Relaxed structures from a DFT study of a free-standing 0.51 nm thick (111) film of CoSi (P213); 8 atomic layers, unlike faces with the top one Co-terminated and cut 0.71 Å above the next Si layer

They can include metastable forms, forms that only their symmetry keeps from distorting, and reference structures, such as a clean host or a free molecule. Many lattices were held, and may come from another functional.

A film (8 Co and 8 Si atoms), relaxed in PBEsol:
16
Lattice="6.1989 0 0 3.0995 5.3684 0 0 0 19.8" pbc="T T F"
Si 3.099 1.789 7.578
Co 1.533 0.201 8.418
Co 5.258 1.227 8.418
Co 2.507 3.94 8.418
Si 7.169 2.373 8.956
Si 4.67 3.342 8.956
Si 6.759 5.022 8.956
Co 3.099 1.789 9.888
Si 0 0 10.028
Co 5.497 2.223 10.825
Co 7.725 3.649 10.825
Co 5.376 4.865 10.825
Si 4.13 0.473 11.604
Si 1.444 1.555 11.604
Si 3.724 3.34 11.604
Co 0 0 12.148

A film (8 Co and 8 Si atoms), relaxed in r2SCAN:
16
Lattice="6.1989 0 0 3.0995 5.3684 0 0 0 19.8" pbc="T T F"
Si 3.099 1.789 7.577
Co 1.532 0.2 8.42
Co 5.259 1.227 8.42
Co 2.507 3.941 8.42
Si 7.166 2.374 8.952
Si 4.672 3.343 8.952
Si 6.758 5.019 8.952
Co 3.099 1.789 9.883
Si 0 0 10.031
Co 5.485 2.224 10.826
Co 7.729 3.638 10.826
Co 5.382 4.875 10.826
Si 4.134 0.465 11.605
Si 1.436 1.556 11.605
Si 3.729 3.347 11.605
Co 0 0 12.151

A film (8 Co and 8 Si atoms, net moment 6 μB), relaxed in r2SCAN:
16
Lattice="6.1989 0 0 3.0995 5.3684 0 0 0 19.8" pbc="T T F"
Si 3.099 1.789 7.556
Co 1.52 0.174 8.43
Co 5.288 1.23 8.43
Co 2.49 3.965 8.43
Si 7.182 2.383 8.892
Si 4.672 3.326 8.892
Si 6.743 5.028 8.892
Co 3.099 1.789 9.924
Si 0 0 10.034
Co 5.531 2.277 10.873
Co 7.661 3.652 10.873
Co 5.405 4.808 10.873
Si 4.146 0.493 11.6
Si 1.453 1.531 11.6
Si 3.699 3.345 11.6
Co 0 0 12.151
